Relaxed structures: P-3m1 Ge2Sb2Te5(0001) on Fm-3m BaF2(111)

1 cell of Ge2Sb2Te5(0001) on 1 of BaF2(111), with [2-1-10] along [10-1]; the film is strained by +2.6% and +2.6% in the plane and −2.5% along its normal. The learned potential PET-MAD placed the film on the substrate, for up to three pairs of terminations. DFT then relaxed up to 6 Å on each side of the interface, with the rest of the substrate held and the rest of the film rigid, and the same atoms of each slab alone.

The strained slab of P-3m1 Ge2Sb2Te5(0001) alone (4 Ge, 4 Sb and 10 Te atoms), relaxed in r2SCAN+rVV10:
18
Lattice="4.3524 0 0 -2.1762 3.7693 0 0 0 44.8" pbc="T T F"
Te 0.06 2.597 6.984
Sb 0.014 0.113 8.643
Te 2.239 1.337 10.608
Ge 0.034 2.614 12.257
Te 0.034 0.097 13.945
Ge 2.21 1.357 15.633
Te 0.034 2.611 17.257
Sb 0.033 0.1 19.237
Te 2.21 1.354 20.89
Te 0.034 2.611 23.904
Sb 0.033 0.1 25.557
Te 2.21 1.354 27.538
Ge 0.034 2.614 29.162
Te 0.034 0.097 30.849
Ge 2.21 1.357 32.537
Te 0.036 2.612 34.169
Sb 0.038 0.103 36.14
Te 2.214 1.355 37.796
